Relaxed structures: amorphous Y0.6Al0.4O1.09N0.27 on 4H-SiC

The learned potential PET-MAD made the insulator by melting and quenching. DFT then relaxed each cell, the stacks only partly.

A periodic stack with two interfaces, and hydrogen caps where the channel is cut (Al18C120H24N15O57Si120Y27), relaxed in r2SCAN:
381
Lattice="9.2284 5.328 0 -9.2284 5.328 0 0 0 45.9562" pbc="T T T"
Si 1.546 2.686 0.02
Si -6.138 5.325 0.037
Si 0.005 5.349 0.006
Si 9.203 5.325 0.015
Si 1.521 7.986 0.037
Si 3.067 5.308 0.099
Si -1.509 8.024 0.058
C -1.549 4.437 0.527
C -3.109 1.798 0.581
C 0 1.785 0.599
C 3.082 1.789 0.621
C 4.625 4.449 0.637
C -4.611 4.455 0.643
C -3.081 7.136 0.567
C 3.079 7.114 0.6
C 1.526 9.771 0.61
C 1.516 4.446 0.66
C 7.682 4.458 0.662
C -0.001 7.105 0.676
Si -3.085 1.783 2.49
Si 0 1.779 2.504
Si 3.082 1.778 2.513
Si -4.608 4.439 2.51
Si -1.543 4.436 2.471
Si 1.529 4.438 2.535
Si 4.623 4.438 2.521
Si 7.688 4.443 2.529
Si -3.082 7.108 2.489
Si 0 7.102 2.539
Si 3.082 7.108 2.511
Si 1.534 9.767 2.513
C -1.538 0.888 3.142
C 1.538 0.888 3.142
C -6.152 3.552 3.142
C -3.076 3.552 3.142
C 0 3.552 3.142
C 3.076 3.552 3.142
C 6.152 3.552 3.142
C -4.614 6.216 3.142
C -1.538 6.216 3.142
C 1.538 6.216 3.142
C 4.614 6.216 3.142
C 0 8.88 3.142
Si -1.538 0.888 5.036
Si 1.538 0.888 5.036
Si -6.152 3.552 5.036
Si -3.076 3.552 5.036
Si 0 3.552 5.036
Si 3.076 3.552 5.036
Si 6.152 3.552 5.036
Si -4.614 6.216 5.036
Si -1.538 6.216 5.036
Si 1.538 6.216 5.036
Si 4.614 6.216 5.036
Si 0 8.88 5.036
C -3.076 1.776 5.666
C 0 1.776 5.666
C 3.076 1.776 5.666
C -7.69 4.44 5.666
C -4.614 4.44 5.666
C -1.538 4.44 5.666
C 1.538 4.44 5.666
C 4.614 4.44 5.666
C 7.69 4.44 5.666
C -3.076 7.104 5.666
C 0 7.104 5.666
C 3.076 7.104 5.666
Si -3.076 1.776 7.554
Si 0 1.776 7.554
Si 3.076 1.776 7.554
Si -7.69 4.44 7.554
Si -4.614 4.44 7.554
Si -1.538 4.44 7.554
Si 1.538 4.44 7.554
Si 4.614 4.44 7.554
Si 7.69 4.44 7.554
Si -3.076 7.104 7.554
Si 0 7.104 7.554
Si 3.076 7.104 7.554
C 0 0 8.178
C -4.614 2.664 8.178
C -1.538 2.664 8.178
C 1.538 2.664 8.178
C 4.614 2.664 8.178
C -6.152 5.328 8.178
C -3.076 5.328 8.178
C 0 5.328 8.178
C 3.076 5.328 8.178
C 6.152 5.328 8.178
C -1.538 7.992 8.178
C 1.538 7.992 8.178
Si 0 0 10.071
Si -4.614 2.664 10.071
Si -1.538 2.664 10.071
Si 1.538 2.664 10.071
Si 4.614 2.664 10.071
Si -6.152 5.328 10.071
Si -3.076 5.328 10.071
Si 0 5.328 10.071
Si 3.076 5.328 10.071
Si 6.152 5.328 10.071
Si -1.538 7.992 10.071
Si 1.538 7.992 10.071
C -3.076 1.776 10.702
C 0 1.776 10.702
C 3.076 1.776 10.702
C -7.69 4.44 10.702
C -4.614 4.44 10.702
C -1.538 4.44 10.702
C 1.538 4.44 10.702
C 4.614 4.44 10.702
C 7.69 4.44 10.702
C -3.076 7.104 10.702
C 0 7.104 10.702
C 3.076 7.104 10.702
H -3.076 1.776 11.772
H 0 1.776 11.772
H 3.076 1.776 11.772
H -7.69 4.44 11.772
H -4.614 4.44 11.772
H -1.538 4.44 11.772
H 1.538 4.44 11.772
H 4.614 4.44 11.772
H 7.69 4.44 11.772
H -3.076 7.104 11.772
H 0 7.104 11.772
H 3.076 7.104 11.772
H -3.076 1.776 15.632
H 0 1.776 15.632
H 3.076 1.776 15.632
H -7.69 4.44 15.632
H -4.614 4.44 15.632
H -1.538 4.44 15.632
H 1.538 4.44 15.632
H 4.614 4.44 15.632
H 7.69 4.44 15.632
H -3.076 7.104 15.632
H 0 7.104 15.632
H 3.076 7.104 15.632
C -3.076 1.776 16.702
C 0 1.776 16.702
C 3.076 1.776 16.702
C -7.69 4.44 16.702
C -4.614 4.44 16.702
C -1.538 4.44 16.702
C 1.538 4.44 16.702
C 4.614 4.44 16.702
C 7.69 4.44 16.702
C -3.076 7.104 16.702
C 0 7.104 16.702
C 3.076 7.104 16.702
Si 0 0 17.333
Si -4.614 2.664 17.333
Si -1.538 2.664 17.333
Si 1.538 2.664 17.333
Si 4.614 2.664 17.333
Si -6.152 5.328 17.333
Si -3.076 5.328 17.333
Si 0 5.328 17.333
Si 3.076 5.328 17.333
Si 6.152 5.328 17.333
Si -1.538 7.992 17.333
Si 1.538 7.992 17.333
C 0 0 19.227
C -4.614 2.664 19.227
C -1.538 2.664 19.227
C 1.538 2.664 19.227
C 4.614 2.664 19.227
C -6.152 5.328 19.227
C -3.076 5.328 19.227
C 0 5.328 19.227
C 3.076 5.328 19.227
C 6.152 5.328 19.227
C -1.538 7.992 19.227
C 1.538 7.992 19.227
Si -3.076 1.776 19.85
Si 0 1.776 19.85
Si 3.076 1.776 19.85
Si -7.69 4.44 19.85
Si -4.614 4.44 19.85
Si -1.538 4.44 19.85
Si 1.538 4.44 19.85
Si 4.614 4.44 19.85
Si 7.69 4.44 19.85
Si -3.076 7.104 19.85
Si 0 7.104 19.85
Si 3.076 7.104 19.85
C -3.076 1.776 21.738
C 0 1.776 21.738
C 3.076 1.776 21.738
C -7.69 4.44 21.738
C -4.614 4.44 21.738
C -1.538 4.44 21.738
C 1.538 4.44 21.738
C 4.614 4.44 21.738
C 7.69 4.44 21.738
C -3.076 7.104 21.738
C 0 7.104 21.738
C 3.076 7.104 21.738
Si -1.538 0.888 22.369
Si 1.538 0.888 22.369
Si -6.152 3.552 22.369
Si -3.076 3.552 22.369
Si 0 3.552 22.369
Si 3.076 3.552 22.369
Si 6.152 3.552 22.369
Si -4.614 6.216 22.369
Si -1.538 6.216 22.369
Si 1.538 6.216 22.369
Si 4.614 6.216 22.369
Si 0 8.88 22.369
C -1.538 0.888 24.262
C 1.538 0.888 24.262
C -6.152 3.552 24.262
C -3.076 3.552 24.262
C 0 3.552 24.262
C 3.076 3.552 24.262
C 6.152 3.552 24.262
C -4.614 6.216 24.262
C -1.538 6.216 24.262
C 1.538 6.216 24.262
C 4.614 6.216 24.262
C 0 8.88 24.262
Si 0.004 1.772 24.885
Si -4.616 4.423 24.891
Si -1.541 4.438 24.877
Si 1.538 4.435 24.88
Si 4.627 4.441 24.906
Si -7.692 4.455 24.881
Si -6.148 7.102 24.904
Si -3.076 7.099 24.902
Si -0.008 7.108 24.899
Si 3.065 7.091 24.897
Si 6.162 7.094 24.893
Si -1.532 9.769 24.928
C -1.544 4.429 26.741
C -7.681 4.5 26.747
C 0.014 1.77 26.763
C -4.62 4.366 26.78
C 1.539 4.414 26.757
C 4.655 4.433 26.808
C -6.127 7.092 26.837
C -3.08 7.07 26.798
C -0.016 7.121 26.795
C 3.035 7.057 26.805
C 6.184 7.073 26.779
C -1.51 9.763 26.847
Si 1.543 2.647 27.377
Si -1.523 2.66 27.356
Si 3.084 5.243 27.391
Si -6.116 5.288 27.413
Si -3.093 5.264 27.398
Si -0.016 5.328 27.377
Si 4.618 7.88 27.368
Si -4.579 7.984 27.422
Si 1.509 8.085 27.354
Si 0.024 0.026 27.484
Si 6.205 5.329 27.534
Si -1.565 7.988 27.455
O 1.442 8.358 28.949
O -1.351 2.684 29.008
O -3.166 5.149 29.019
O 4.614 7.574 28.977
O 0.096 0.216 29.13
O 1.5 2.711 29.08
O 4.698 2.768 29.106
O 3.079 5.035 29.086
O -6.021 5.235 29.066
N -0.028 5.278 29.077
O -1.791 7.981 29.108
N 6.249 5.323 29.268
Al 0.025 3.585 29.668
Y 1.649 6.597 29.964
Al 6.119 3.605 30.123
Al 3.508 3.585 30.226
Y -4.665 3.844 30.424
Y -1.751 6.113 30.422
Al 4.841 6.212 30.417
Y -7.406 5.9 30.522
Y -1.495 1.027 30.658
O 3.402 7.109 31.178
O 2.973 2.258 31.28
N 4.736 4.511 31.268
O -3.26 2.041 31.433
O -0.251 3.437 31.392
O -3.248 4.942 31.638
O -2.689 7.815 31.594
N 0.434 6.466 31.762
O -6.111 4.829 31.973
Y -4.529 6.571 32.365
Al 0.065 4.823 32.467
N 8.253 5.022 32.511
Y 2.581 6.463 33.106
Y -0.573 8.023 33.199
Y 5.873 4.426 33.337
Y -2.918 3.527 33.377
O -1.308 5.362 33.495
O 1.332 4.538 33.666
O -4.5 7.915 34.03
Y -6.367 4.378 34.202
O 4.356 7.877 34.185
O -4.243 5.166 34.291
O 3.938 5.16 34.253
Y -0.335 0.844 34.384
O -7.376 6.336 34.529
N 1.34 7.823 34.451
Y 2.735 3.13 34.628
N -1.149 2.856 34.792
O -2.006 8.503 34.911
Y -0.258 4.812 35.278
Al 4.615 6.451 35.279
N 6.349 6 35.478
Y -3.433 6.753 35.634
Al 1.864 7.485 36.219
Al -1.835 2.044 36.365
O -1.706 5.875 36.439
N 3.56 6.8 36.719
O 2.204 9.17 36.743
N 2.768 3.493 36.816
Y 7.12 4.423 36.817
N -0.542 0.763 36.969
O -5.289 6.038 36.968
O 1.065 5.956 37.09
Y -4.697 3.671 37.246
O -2.525 3.317 37.372
Al 2.794 5.254 37.434
Y -7.661 5.773 37.545
O -3.625 7.964 37.715
Al 3.836 2.335 37.784
Y -0.914 5.377 38.311
O 6.697 4.494 39.116
O 3.284 5.084 39.144
O 2.924 1.923 39.304
O -4.893 3.814 39.314
N -1.199 7.177 39.394
Al -2.798 8.052 39.374
O -8.253 4.993 39.515
O -2.821 1.747 40.09
Y 8.194 5.781 40.129
Y 2.063 3.87 40.376
O 0.145 4.915 40.394
Y 2.419 8.995 40.415
Y 5.046 5.312 40.506
Al -3.908 3.005 40.562
Al -0.286 6.616 40.843
N -3.962 7.888 40.801
Al -5.448 6.788 40.895
O 3.972 7.35 41.186
N -5.904 5.158 41.761
O 1.051 7.407 41.823
O -3.401 3.981 41.9
O 7.001 4.848 41.94
O -0.37 1.339 42.042
O 2.652 2.456 41.987
O 3.302 4.825 42.013
O -1.284 6.6 42.291
Y -2.934 8.188 42.8
Y -1.638 4.387 43.02
Y -7.654 6.165 43.005
Y 3.044 6.847 43.038
Al -4.688 4.622 43.218
Al 7.684 5.997 43.306
Al 3.051 3.626 43.398
Al -0.013 7.153 43.494
N -3.241 5.373 44.146
O -1.575 2.446 44.232
O -4.817 2.876 44.217
O 4.503 2.862 44.232
O 1.696 2.752 44.322
O 6.294 5.332 44.313
O 9.112 5.362 44.321
O 0.026 5.5 44.294
O 1.433 7.847 44.34
O 3.024 5.153 44.427
O -6.104 5.275 44.366
O -1.299 8.052 44.375
Si -3.119 5.361 45.833
Si -1.558 2.627 45.89
Si -4.639 2.724 45.886
Si 4.6 2.698 45.918
Si 6.156 5.343 45.939

A periodic stack with two interfaces, and hydrogen caps where the channel is cut (Al18C120H24N15O57Si120Y27), relaxed in r2SCAN:
381
Lattice="9.2284 5.328 0 -9.2284 5.328 0 0 0 46.6593" pbc="T T T"
Si -3.079 5.32 0.015
Si -0.024 5.338 0.015
Si 3.093 5.346 0.029
Si -0.025 10.596 0.04
Si 1.539 8.001 0.144
C -3.092 1.81 0.581
C 0.022 1.763 0.592
C 3.083 1.832 0.571
C -1.536 4.424 0.607
C 7.65 4.426 0.625
C -4.637 4.457 0.594
C 1.527 4.458 0.61
C 4.615 4.458 0.63
C -3.059 7.102 0.605
C -0.014 7.102 0.628
C -7.688 4.458 0.676
C 3.089 7.104 0.661
Si -3.082 1.785 2.493
Si 0.008 1.773 2.502
Si 3.077 1.785 2.489
Si -7.686 4.448 2.533
Si -4.621 4.44 2.493
Si -1.538 4.435 2.51
Si 1.536 4.44 2.513
Si 4.616 4.441 2.511
Si -3.071 7.106 2.498
Si -0.01 7.102 2.522
Si 3.087 7.102 2.531
Si -1.55 9.759 2.505
C -1.538 0.888 3.142
C 1.538 0.888 3.142
C -6.152 3.552 3.142
C -3.076 3.552 3.142
C 0 3.552 3.142
C 3.076 3.552 3.142
C 6.152 3.552 3.142
C -4.614 6.216 3.142
C -1.538 6.216 3.142
C 1.538 6.216 3.142
C 4.614 6.216 3.142
C 0 8.88 3.142
Si -1.538 0.888 5.036
Si 1.538 0.888 5.036
Si -6.152 3.552 5.036
Si -3.076 3.552 5.036
Si 0 3.552 5.036
Si 3.076 3.552 5.036
Si 6.152 3.552 5.036
Si -4.614 6.216 5.036
Si -1.538 6.216 5.036
Si 1.538 6.216 5.036
Si 4.614 6.216 5.036
Si 0 8.88 5.036
C -3.076 1.776 5.666
C 0 1.776 5.666
C 3.076 1.776 5.666
C -7.69 4.44 5.666
C -4.614 4.44 5.666
C -1.538 4.44 5.666
C 1.538 4.44 5.666
C 4.614 4.44 5.666
C 7.69 4.44 5.666
C -3.076 7.104 5.666
C 0 7.104 5.666
C 3.076 7.104 5.666
Si -3.076 1.776 7.554
Si 0 1.776 7.554
Si 3.076 1.776 7.554
Si -7.69 4.44 7.554
Si -4.614 4.44 7.554
Si -1.538 4.44 7.554
Si 1.538 4.44 7.554
Si 4.614 4.44 7.554
Si 7.69 4.44 7.554
Si -3.076 7.104 7.554
Si 0 7.104 7.554
Si 3.076 7.104 7.554
C 0 0 8.178
C -4.614 2.664 8.178
C -1.538 2.664 8.178
C 1.538 2.664 8.178
C 4.614 2.664 8.178
C -6.152 5.328 8.178
C -3.076 5.328 8.178
C 0 5.328 8.178
C 3.076 5.328 8.178
C 6.152 5.328 8.178
C -1.538 7.992 8.178
C 1.538 7.992 8.178
Si 0 0 10.071
Si -4.614 2.664 10.071
Si -1.538 2.664 10.071
Si 1.538 2.664 10.071
Si 4.614 2.664 10.071
Si -6.152 5.328 10.071
Si -3.076 5.328 10.071
Si 0 5.328 10.071
Si 3.076 5.328 10.071
Si 6.152 5.328 10.071
Si -1.538 7.992 10.071
Si 1.538 7.992 10.071
C -3.076 1.776 10.702
C 0 1.776 10.702
C 3.076 1.776 10.702
C -7.69 4.44 10.702
C -4.614 4.44 10.702
C -1.538 4.44 10.702
C 1.538 4.44 10.702
C 4.614 4.44 10.702
C 7.69 4.44 10.702
C -3.076 7.104 10.702
C 0 7.104 10.702
C 3.076 7.104 10.702
H -3.076 1.776 11.772
H 0 1.776 11.772
H 3.076 1.776 11.772
H -7.69 4.44 11.772
H -4.614 4.44 11.772
H -1.538 4.44 11.772
H 1.538 4.44 11.772
H 4.614 4.44 11.772
H 7.69 4.44 11.772
H -3.076 7.104 11.772
H 0 7.104 11.772
H 3.076 7.104 11.772
H -3.076 1.776 15.632
H 0 1.776 15.632
H 3.076 1.776 15.632
H -7.69 4.44 15.632
H -4.614 4.44 15.632
H -1.538 4.44 15.632
H 1.538 4.44 15.632
H 4.614 4.44 15.632
H 7.69 4.44 15.632
H -3.076 7.104 15.632
H 0 7.104 15.632
H 3.076 7.104 15.632
C -3.076 1.776 16.702
C 0 1.776 16.702
C 3.076 1.776 16.702
C -7.69 4.44 16.702
C -4.614 4.44 16.702
C -1.538 4.44 16.702
C 1.538 4.44 16.702
C 4.614 4.44 16.702
C 7.69 4.44 16.702
C -3.076 7.104 16.702
C 0 7.104 16.702
C 3.076 7.104 16.702
Si 0 0 17.333
Si -4.614 2.664 17.333
Si -1.538 2.664 17.333
Si 1.538 2.664 17.333
Si 4.614 2.664 17.333
Si -6.152 5.328 17.333
Si -3.076 5.328 17.333
Si 0 5.328 17.333
Si 3.076 5.328 17.333
Si 6.152 5.328 17.333
Si -1.538 7.992 17.333
Si 1.538 7.992 17.333
C 0 0 19.227
C -4.614 2.664 19.227
C -1.538 2.664 19.227
C 1.538 2.664 19.227
C 4.614 2.664 19.227
C -6.152 5.328 19.227
C -3.076 5.328 19.227
C 0 5.328 19.227
C 3.076 5.328 19.227
C 6.152 5.328 19.227
C -1.538 7.992 19.227
C 1.538 7.992 19.227
Si -3.076 1.776 19.85
Si 0 1.776 19.85
Si 3.076 1.776 19.85
Si -7.69 4.44 19.85
Si -4.614 4.44 19.85
Si -1.538 4.44 19.85
Si 1.538 4.44 19.85
Si 4.614 4.44 19.85
Si 7.69 4.44 19.85
Si -3.076 7.104 19.85
Si 0 7.104 19.85
Si 3.076 7.104 19.85
C -3.076 1.776 21.738
C 0 1.776 21.738
C 3.076 1.776 21.738
C -7.69 4.44 21.738
C -4.614 4.44 21.738
C -1.538 4.44 21.738
C 1.538 4.44 21.738
C 4.614 4.44 21.738
C 7.69 4.44 21.738
C -3.076 7.104 21.738
C 0 7.104 21.738
C 3.076 7.104 21.738
Si -1.538 0.888 22.369
Si 1.538 0.888 22.369
Si -6.152 3.552 22.369
Si -3.076 3.552 22.369
Si 0 3.552 22.369
Si 3.076 3.552 22.369
Si 6.152 3.552 22.369
Si -4.614 6.216 22.369
Si -1.538 6.216 22.369
Si 1.538 6.216 22.369
Si 4.614 6.216 22.369
Si 0 8.88 22.369
C -1.538 0.888 24.262
C 1.538 0.888 24.262
C -6.152 3.552 24.262
C -3.076 3.552 24.262
C 0 3.552 24.262
C 3.076 3.552 24.262
C 6.152 3.552 24.262
C -4.614 6.216 24.262
C -1.538 6.216 24.262
C 1.538 6.216 24.262
C 4.614 6.216 24.262
C 0 8.88 24.262
Si 0.013 1.767 24.869
Si 3.076 1.779 24.894
Si -7.699 4.448 24.895
Si -4.621 4.446 24.916
Si 1.543 4.441 24.899
Si 4.622 4.423 24.88
Si -1.527 4.452 24.889
Si -3.078 7.096 24.92
Si -0.002 7.094 24.895
Si 3.069 7.109 24.899
Si 6.146 7.094 24.875
Si -1.538 9.755 24.921
C 4.637 4.402 26.737
C 0.018 1.759 26.792
C 3.065 1.775 26.762
C -4.621 4.442 26.81
C 1.564 4.431 26.764
C -7.714 4.472 26.761
C -3.073 7.066 26.829
C -0.011 7.072 26.755
C 3.063 7.108 26.798
C -1.543 9.74 26.82
C -1.502 4.448 26.855
C 6.141 7.076 26.862
Si -1.516 2.652 27.058
Si 3.12 5.3 27.337
Si 1.481 8.025 27.322
Si 1.557 2.684 27.445
Si -6.185 5.352 27.41
Si -4.628 7.946 27.399
Si -1.522 7.947 27.444
Si 6.138 5.246 27.463
Si -3.08 5.292 27.502
Si 9.195 5.316 27.51
Si 4.578 8.008 27.452
Si 0.114 5.333 27.553
O 1.276 8.213 28.93
O 1.533 2.714 29.047
O 3.341 5.183 28.954
O -6.277 5.41 29.036
O -4.653 2.721 29.083
O 6.001 5.109 29.101
O -2.989 5.156 29.129
O 9.038 5.415 29.118
O -1.415 7.849 29.086
O -4.666 7.912 29.052
N 0.378 5.45 29.231
Al 4.664 4.091 30.01
Al 0.259 7.133 29.982
Al 2.002 5.157 30.162
Y 2.824 8.963 30.318
Y -2.899 3.205 30.518
Y 2.642 1.751 30.645
Y 7.728 4.578 30.704
Y -2.822 6.705 30.814
N 2.007 6.842 31.047
O 5.922 3.539 31.189
N 3.183 4.112 31.242
O -0.662 7.646 31.449
O -4.804 6.178 31.555
O -4.67 3.33 31.665
O 6.427 6.622 31.749
O -1.97 4.6 31.876
Y 4.125 6.483 32.025
O -7.161 4.953 32.075
O 1.09 2.168 32.647
O 8.502 5.098 32.766
Y 0.959 7.222 33.005
Al -8.38 5.775 33.068
Y -5.132 4.738 33.213
Y -0.591 3.696 33.26
Y 2.812 3.853 33.456
O 1.012 5.071 33.518
O 2.982 7.86 33.693
N 4.447 5.454 34.021
Y 6.745 5.686 33.959
O -3.909 6.487 34.121
O -0.357 7.962 34.692
O -8.122 5.313 34.821
O -1.268 2.085 34.89
Al 3.848 6.95 34.972
O 2.758 2.336 35.143
O -1.619 4.696 35.066
Y -2.053 6.744 35.176
N -4.088 2.852 35.547
Al -4.884 6.949 35.486
Al -0.028 9.417 35.592
Al -2.347 3.276 35.762
N 7.661 4.955 36.115
Al -7.218 6.266 36.131
O 2.666 6.534 36.25
N -5.596 5.445 36.321
O -3.593 7.645 36.51
Al -0.874 1.288 36.562
Al -4.791 3.91 36.863
O 0.763 8.794 37.151
O -1.567 2.778 37.332
N 0.707 0.957 37.462
Al 1.988 7.555 37.515
Y 2.733 4.68 37.744
O 2.957 2.501 37.853
Y 6.353 4.139 37.925
O -3.441 4.612 37.851
O 3.543 8.28 38.186
Y -4.589 6.507 38.322
Al 0.24 10.049 38.377
O 1.461 6.312 38.596
Al -2.225 3.697 38.749
N 4.599 5.271 38.688
Al 4.51 7.007 39.203
Y 1.661 1.84 39.407
N 7.95 4.894 39.433
N -3.418 7.922 39.452
O -3.139 2.443 39.59
O -1.273 4.763 39.779
O 1.166 9.639 39.893
O 2.127 3.872 39.965
O -5.847 6.124 40.159
Y 0.736 5.574 40.505
Y 4.403 3.793 40.661
O 3.691 7.149 40.746
Y -6.12 3.926 40.804
Al -0.408 9.229 40.822
Y -2.51 6.556 40.903
Y 7.076 6.342 41.03
N -0.535 7.458 41.361
O 5.4 5.324 42.058
O -1.001 2.467 42.255
O 8.409 4.903 42.289
O -3.337 4.979 42.312
O -3.84 7.834 42.276
N 1.569 5.473 42.686
N 2.428 8.543 42.721
Y 3.64 6.536 42.967
Y 0.401 7.448 43.437
Y 6.481 3.942 43.633
Y -1.773 4.141 43.552
Y -4.502 6.276 43.742
Y 0.135 1.29 43.751
Al 1.568 4.615 44.286
Al -6.367 3.711 44.382
O 1.458 2.9 44.9
N -6.248 5.431 44.882
O -1.428 7.941 44.919
O 4.325 8.063 44.931
O -1.4 2.566 44.991
O -3.019 5.273 45.028
O 0.017 5.3 44.969
O 3 5.323 45.034
O 6.043 5.437 45.017
O -4.378 8.073 44.995
O -0.119 10.446 45.092
O 1.609 8.049 45.181
Si -1.523 2.633 46.638
Si -4.65 2.684 46.596
Si 1.539 2.698 46.617
Si 4.66 2.705 46.624
Si -6.184 5.391 46.598
Si 6.13 5.363 46.63
Si -1.527 7.987 46.583
